Relaxed structures: Cmcm ScSi(111) on I4/mmm NbPd3(101)

3 cells of ScSi(111) on 5 of NbPd3(101), with [3-1-2] along [10-1]; the film is strained by +3.9% and +0.2% in the plane and −0.5% along its normal. The learned potential PET-MAD placed the film on the substrate, for up to three pairs of terminations. DFT then relaxed up to 6 Å on each side of the interface, with the rest of the substrate held and the rest of the film rigid, and the same atoms of each slab alone.

The interface (20 Nb, 60 Pd, 30 Sc and 30 Si atoms), relaxed in r2SCAN+rVV10:
140
Lattice="0 8.8942 0 -9.7408 4.4471 0 0 0 40.32" pbc="T T F"
Pd -5.847 2.959 7.343
Pd -1.951 2.959 7.343
Pd -7.795 7.406 7.343
Pd -3.899 7.406 7.343
Pd -0.003 7.406 7.343
Pd -0.001 1.12 8.2
Pd -5.845 5.567 8.2
Pd -1.949 5.567 8.2
Pd -7.793 10.014 8.2
Pd -3.897 10.014 8.2
Nb -7.79 3.799 8.962
Nb -3.894 3.799 8.962
Nb -9.738 8.246 8.962
Nb -5.842 8.246 8.962
Nb -1.946 8.246 8.962
Pd -1.949 1.978 9.932
Pd -7.793 6.425 9.932
Pd -3.897 6.425 9.932
Pd -0.001 6.425 9.932
Pd -5.845 10.872 9.932
Pd -0.003 0.197 10.783
Pd -5.847 4.644 10.783
Pd -1.951 4.644 10.783
Pd -7.795 9.091 10.783
Pd -3.899 9.091 10.783
Pd -3.896 2.852 11.627
Pd 0 2.852 11.627
Pd -5.844 7.299 11.627
Pd -1.948 7.299 11.627
Pd -7.793 11.746 11.627
Nb -1.948 1.033 12.5
Nb -7.793 5.481 12.5
Nb -3.896 5.481 12.5
Nb 0 5.481 12.5
Nb -5.845 9.928 12.5
Pd -5.845 3.684 13.376
Pd -1.948 3.684 13.376
Pd -7.793 8.131 13.376
Pd -3.896 8.131 13.376
Pd 0 8.131 13.376
Pd -3.896 1.887 14.251
Pd 0 1.887 14.251
Pd -5.845 6.334 14.251
Pd -1.948 6.334 14.251
Pd -7.793 10.781 14.251
Pd -7.788 4.52 15.121
Pd -3.906 4.54 15.118
Pd -9.739 8.974 15.128
Pd -5.846 8.985 15.117
Pd -1.948 8.986 15.125
Nb -5.863 2.739 15.979
Nb -1.955 2.731 15.974
Nb -7.792 7.165 15.976
Nb -3.926 7.169 15.979
Nb -9.717 11.625 15.999
Pd -9.699 5.373 16.836
Pd -5.891 5.379 16.896
Pd -1.946 5.363 16.853
Pd -3.906 9.809 16.889
Pd -7.799 9.853 16.865
Pd -3.95 3.564 17.684
Pd -5.896 8.026 17.692
Pd -1.945 7.985 17.679
Pd -7.774 3.576 17.776
Pd -9.689 8.036 17.763
Pd -1.844 1.748 18.567
Pd -3.96 6.178 18.634
Pd -7.824 6.194 18.735
Pd -0.004 6.233 18.706
Pd -5.87 10.649 18.685
Nb -2.021 4.385 19.32
Nb -3.855 8.797 19.448
Nb -0.065 8.902 19.421
Nb -7.756 8.966 19.462
Nb -5.753 4.39 19.787
Pd -3.733 2.463 20.143
Pd -2.064 7.075 20.279
Pd -5.855 7.183 20.263
Pd -0.024 2.901 20.414
Pd -7.801 11.718 20.415
Si -4.181 3.77 21.932
Sc -8.385 5.413 21.931
Si -7.38 8.03 21.905
Si -0.631 8.026 21.885
Sc -5.399 9.897 21.87
Sc -1.966 5.262 22.197
Sc -2.021 1.704 22.334
Si -3.144 8.068 22.411
Si -6.458 3.634 22.541
Sc -5.277 6.201 22.595
Sc -8.509 10.537 22.611
Si -9.648 7.984 22.734
Si -9.453 6.258 24.387
Si -2.98 6.38 24.385
Si -6.211 10.755 24.362
Sc -0.866 8.175 24.53
Sc -4.118 3.739 24.57
Sc -7.379 8.147 24.574
Sc -4.076 9.033 25.034
Sc -7.3 4.571 25.084
Sc -0.835 4.592 25.12
Si -1.993 1.989 25.212
Si -5.239 6.478 25.289
Si -8.475 10.913 25.288
Si -5.051 4.73 26.953
Si -8.299 9.177 26.953
Si -1.805 9.177 26.953
Sc -9.414 6.578 27.119
Sc -2.92 6.578 27.119
Sc -6.167 11.025 27.119
Sc -2.929 3.032 27.685
Sc -6.176 7.479 27.685
Sc -9.423 11.927 27.685
Si -7.293 4.881 27.85
Si -0.799 4.881 27.85
Si -4.046 9.328 27.85
Si -0.588 3.157 29.527
Si -3.835 7.604 29.527
Si -7.082 12.051 29.527
Sc -4.996 5.029 29.707
Sc -8.243 9.476 29.707
Sc -1.749 9.476 29.707
Sc -8.206 5.916 30.258
Sc -1.712 5.916 30.258
Sc -4.958 10.363 30.258
Si -2.845 3.3 30.393
Si -6.092 7.747 30.393
Si -9.338 12.194 30.393
Si -2.698 1.638 32.231
Sc -7.019 3.464 32.242
Sc -0.526 3.464 32.242
Si -5.945 6.085 32.231
Sc -3.772 7.911 32.242
Si -9.192 10.533 32.231
Sc -3.763 4.277 32.726
Sc -7.009 8.724 32.726
Sc -0.515 8.724 32.726
Si -8.219 6.106 33.036
Si -1.725 6.106 33.036
Si -4.972 10.553 33.036

The strained slab of Cmcm ScSi(111) alone (30 Sc and 30 Si atoms), relaxed in r2SCAN+rVV10:
60
Lattice="0 8.8942 0 -9.7408 4.4471 0 0 0 25.6" pbc="T T F"
Si -4.092 3.507 7.158
Si -7.339 7.954 7.158
Si -0.845 7.955 7.158
Sc -8.54 5.349 7.457
Sc -2.047 5.349 7.457
Sc -5.293 9.796 7.457
Sc -2.034 1.695 7.949
Si -6.366 3.519 7.936
Sc -5.281 6.142 7.949
Si -9.613 7.966 7.936
Si -3.119 7.966 7.936
Sc -8.528 10.589 7.949
Si -9.456 6.291 9.802
Si -2.962 6.291 9.802
Si -6.208 10.738 9.802
Sc -4.112 3.688 9.926
Sc -7.359 8.135 9.927
Sc -0.866 8.135 9.927
Sc -7.298 4.563 10.481
Sc -0.804 4.563 10.481
Sc -4.051 9.01 10.481
Si -1.987 2.001 10.659
Si -5.234 6.449 10.659
Si -8.48 10.896 10.659
Si -5.035 4.716 12.351
Si -8.282 9.163 12.351
Si -1.788 9.163 12.351
Sc -9.397 6.564 12.517
Sc -2.903 6.564 12.517
Sc -6.15 11.011 12.517
Sc -2.912 3.018 13.083
Sc -6.159 7.465 13.083
Sc -9.406 11.912 13.083
Si -7.277 4.866 13.248
Si -0.783 4.866 13.248
Si -4.03 9.314 13.248
Si -0.572 3.143 14.924
Si -3.819 7.59 14.924
Si -7.066 12.037 14.924
Sc -4.979 5.014 15.105
Sc -8.226 9.461 15.105
Sc -1.732 9.461 15.105
Sc -8.189 5.902 15.656
Sc -1.695 5.902 15.656
Sc -4.942 10.349 15.656
Si -2.828 3.285 15.791
Si -6.075 7.732 15.791
Si -9.322 12.18 15.791
Si -2.682 1.624 17.629
Sc -7.003 3.45 17.64
Sc -0.509 3.45 17.64
Si -5.928 6.071 17.629
Sc -3.756 7.897 17.64
Si -9.175 10.518 17.629
Sc -3.746 4.262 18.124
Sc -6.993 8.709 18.124
Sc -0.499 8.709 18.124
Si -8.203 6.091 18.434
Si -1.709 6.091 18.434
Si -4.956 10.538 18.434

The interface (20 Nb, 60 Pd, 30 Sc and 30 Si atoms), relaxed in r2SCAN+rVV10:
140
Lattice="0 8.8942 0 -9.7408 4.4471 0 0 0 40.32" pbc="T T F"
Pd -5.847 3.726 7.337
Pd -1.951 3.726 7.337
Pd -7.795 8.173 7.337
Pd -3.899 8.173 7.337
Pd -0.003 8.173 7.337
Nb -3.901 2.12 8.306
Nb -0.004 2.12 8.306
Nb -5.849 6.567 8.306
Nb -1.953 6.567 8.306
Nb -7.797 11.014 8.306
Pd -7.794 4.774 8.945
Pd -3.898 4.774 8.945
Pd -0.002 4.774 8.945
Pd -5.846 9.221 8.945
Pd -1.95 9.221 8.945
Pd -5.848 2.945 9.928
Pd -1.952 2.945 9.928
Pd -7.796 7.392 9.928
Pd -3.9 7.392 9.928
Pd -0.004 7.392 9.928
Pd 0 1.132 10.786
Pd -5.845 5.579 10.786
Pd -1.949 5.579 10.786
Pd -7.793 10.026 10.786
Pd -3.897 10.026 10.786
Nb -7.793 3.787 11.696
Nb -3.897 3.787 11.696
Nb -0.001 3.787 11.696
Nb -5.845 8.234 11.696
Nb -1.949 8.234 11.696
Pd -1.948 1.977 12.526
Pd -7.793 6.424 12.526
Pd -3.896 6.424 12.526
Pd 0 6.424 12.526
Pd -5.845 10.871 12.526
Pd 0 0.18 13.401
Pd -5.845 4.627 13.401
Pd -1.948 4.627 13.401
Pd -7.793 9.074 13.401
Pd -3.896 9.074 13.401
Pd -3.896 2.83 14.277
Pd 0 2.83 14.277
Pd -5.845 7.277 14.277
Pd -1.948 7.277 14.277
Pd -7.793 11.724 14.277
Nb -5.842 9.929 15.128
Nb -1.926 1.034 15.17
Nb -7.807 5.48 15.169
Nb -3.877 5.468 15.183
Nb -0.022 5.469 15.169
Pd -5.843 3.667 16.012
Pd -7.829 8.109 16.025
Pd -3.86 8.112 16.029
Pd -0.011 8.114 16.044
Pd -1.937 3.678 16.053
Pd -3.841 1.861 16.82
Pd -5.83 6.308 16.841
Pd -0.027 1.878 16.931
Pd -1.919 6.305 16.922
Pd -7.852 10.738 16.874
Pd -7.807 4.537 17.726
Pd -5.862 9.005 17.654
Pd -3.879 4.489 17.799
Pd -0.036 4.532 17.845
Pd -1.889 8.981 17.811
Nb -5.872 11.552 18.494
Nb -3.82 7.148 18.616
Nb -7.815 7.218 18.623
Nb -9.707 11.634 18.77
Nb -1.951 2.707 18.887
Pd -5.894 5.474 19.433
Pd -3.897 9.869 19.366
Pd -9.636 5.429 19.611
Pd -2.012 5.407 19.621
Pd -7.798 9.853 19.579
Pd -5.751 8.021 20.094
Pd -7.532 3.521 20.332
Pd -4.42 3.501 20.484
Pd -9.617 8.011 20.516
Pd -2.001 8.052 20.477
Si -2.348 3.844 21.555
Si -9.446 12.927 21.635
Sc -7.314 5.892 21.759
Sc -0.53 5.882 21.899
Sc -3.887 10.134 21.966
Sc -3.843 6.407 22.132
Si -5.943 8.302 22.254
Sc -7.098 10.933 22.463
Sc -0.661 2.006 22.556
Si -8.309 8.44 22.608
Si -5.152 4.021 22.658
Si -1.837 8.412 22.795
Si -8.148 6.735 24.348
Si -4.856 2.295 24.355
Sc -2.76 4.136 24.392
Si -1.593 6.658 24.362
Sc -9.271 13.02 24.461
Sc -5.998 8.592 24.71
Sc -5.964 5.012 25.051
Sc -9.2 9.442 25.08
Sc -2.727 9.473 25.114
Si -3.856 6.834 25.195
Si -7.13 11.327 25.235
Si -0.648 2.435 25.258
Si -0.457 0.688 26.936
Si -3.704 5.135 26.936
Si -6.951 9.582 26.936
Sc -4.819 2.536 27.102
Sc -8.066 6.983 27.102
Sc -1.572 6.983 27.102
Sc -1.581 3.437 27.668
Sc -4.828 7.884 27.668
Sc -8.075 12.331 27.668
Si -5.946 5.285 27.834
Si -9.193 9.733 27.834
Si -2.699 9.733 27.834
Si -5.735 3.562 29.51
Si -8.982 8.009 29.51
Si -2.488 8.009 29.51
Sc -0.401 0.986 29.69
Sc -3.648 5.433 29.69
Sc -6.895 9.88 29.69
Sc -3.611 1.874 30.241
Sc -6.858 6.321 30.241
Sc -0.364 6.321 30.241
Si -7.991 3.704 30.376
Si -1.497 3.704 30.376
Si -4.744 8.152 30.376
Si -1.35 2.043 32.215
Sc -5.672 3.869 32.225
Si -4.597 6.49 32.215
Sc -8.919 8.316 32.225
Sc -2.425 8.316 32.225
Si -7.844 10.937 32.215
Sc -8.909 4.681 32.709
Sc -2.415 4.681 32.709
Sc -5.662 9.128 32.709
Si -3.625 2.063 33.02
Si -6.872 6.51 33.02
Si -0.378 6.51 33.02

The interface (20 Nb, 60 Pd, 30 Sc and 30 Si atoms), relaxed in r2SCAN+rVV10:
140
Lattice="0 8.8942 0 -9.7408 4.4471 0 0 0 40.32" pbc="T T F"
Pd -7.796 4.704 7.295
Pd -3.899 4.704 7.295
Pd -0.003 4.704 7.295
Pd -5.848 9.151 7.295
Pd -1.951 9.151 7.295
Pd -5.846 2.933 8.04
Pd -1.95 2.933 8.04
Pd -7.794 7.381 8.04
Pd -3.898 7.381 8.04
Pd -0.002 7.381 8.04
Pd -0.002 1.153 8.935
Pd -5.846 5.6 8.935
Pd -1.95 5.6 8.935
Pd -7.794 10.047 8.935
Pd -3.898 10.047 8.935
Nb -7.795 3.78 9.673
Nb -3.899 3.78 9.673
Nb -0.003 3.78 9.673
Nb -5.847 8.227 9.673
Nb -1.951 8.227 9.673
Pd -1.95 1.974 10.674
Pd -7.794 6.421 10.674
Pd -3.898 6.421 10.674
Pd -0.002 6.421 10.674
Pd -5.846 10.868 10.674
Pd -0.002 0.19 11.521
Pd -5.847 4.637 11.521
Pd -1.95 4.637 11.521
Pd -7.795 9.084 11.521
Pd -3.899 9.084 11.521
Pd -3.896 2.83 12.373
Pd 0 2.83 12.373
Pd -5.845 7.277 12.373
Pd -1.948 7.277 12.373
Pd -7.793 11.724 12.373
Nb -1.948 1.033 13.248
Nb -7.793 5.481 13.248
Nb -3.896 5.481 13.248
Nb 0 5.481 13.248
Nb -5.845 9.928 13.248
Pd -5.845 3.684 14.124
Pd -1.948 3.684 14.124
Pd -7.793 8.131 14.124
Pd -3.896 8.131 14.124
Pd 0 8.131 14.124
Pd -3.918 1.883 14.999
Pd -9.731 6.342 14.989
Pd -5.837 6.327 14.976
Pd -1.968 6.339 14.987
Pd -7.766 10.775 14.995
Pd -9.732 9.002 15.833
Pd -1.981 8.995 15.832
Pd -7.754 4.519 15.895
Pd -3.918 4.518 15.889
Pd -5.837 8.97 15.901
Nb -2.018 2.704 16.726
Nb -7.692 7.178 16.719
Nb -9.706 11.624 16.682
Nb -5.841 2.727 16.782
Nb -3.97 7.179 16.757
Pd 0 0.893 17.526
Pd -1.978 5.366 17.552
Pd -7.74 9.827 17.639
Pd -5.807 5.423 17.65
Pd -3.959 9.824 17.662
Pd -9.682 7.889 18.297
Pd -1.976 7.97 18.341
Pd -7.684 3.533 18.612
Pd -3.984 3.498 18.616
Pd -5.879 7.974 18.813
Pd -0.037 6.285 19.274
Pd -7.851 6.165 19.399
Pd -1.943 1.709 19.482
Pd -3.72 6.194 19.585
Pd -5.914 10.658 19.748
Nb -1.732 4.266 19.902
Nb -0.054 8.851 19.99
Nb -3.735 8.78 20.129
Nb -5.752 4.628 20.248
Nb -8.203 8.914 20.226
Si -6.026 9.121 21.701
Sc -4.071 2.288 21.84
Si -3.197 4.895 21.789
Sc -0.928 6.468 21.955
Sc -7.36 6.569 22.049
Si -9.331 4.606 22.32
Si -2.049 9.2 22.299
Sc -7.305 11.651 22.334
Sc -0.783 2.865 22.437
Sc -4.158 7.335 22.642
Si -8.485 9.214 22.725
Si -5.392 4.779 22.765
Si -5.009 3.015 24.409
Si -1.821 7.566 24.361
Si -8.267 7.509 24.466
Sc -2.994 4.964 24.566
Sc -6.193 9.393 24.557
Sc -9.409 4.948 24.789
Sc -2.862 1.339 25.062
Sc -9.391 10.244 25.117
Sc -6.148 5.818 25.181
Si -0.823 3.232 25.261
Si -4.061 7.701 25.315
Si -7.278 12.089 25.266
Si -0.644 1.495 26.997
Si -3.891 5.942 26.997
Si -7.138 10.389 26.997
Sc -5.006 3.344 27.163
Sc -8.253 7.791 27.163
Sc -1.759 7.791 27.163
Sc -8.262 4.245 27.73
Sc -1.768 4.244 27.73
Sc -5.015 8.692 27.73
Si -2.885 1.646 27.895
Si -6.132 6.093 27.895
Si -9.379 10.54 27.895
Si -5.921 4.369 29.571
Si -9.168 8.816 29.571
Si -2.675 8.816 29.571
Sc -0.588 1.794 29.751
Sc -3.835 6.241 29.751
Sc -7.082 10.688 29.751
Sc -3.798 2.682 30.302
Sc -7.045 7.129 30.302
Sc -0.551 7.129 30.302
Si -8.178 4.512 30.437
Si -1.684 4.512 30.437
Si -4.931 8.959 30.437
Si -1.537 2.851 32.276
Sc -5.859 4.676 32.286
Si -4.784 7.298 32.276
Sc -9.106 9.123 32.286
Sc -2.612 9.123 32.286
Si -8.031 11.745 32.276
Sc -9.095 5.489 32.77
Sc -2.602 5.489 32.77
Sc -5.849 9.936 32.77
Si -3.811 2.871 33.081
Si -7.058 7.318 33.081
Si -0.565 7.318 33.081
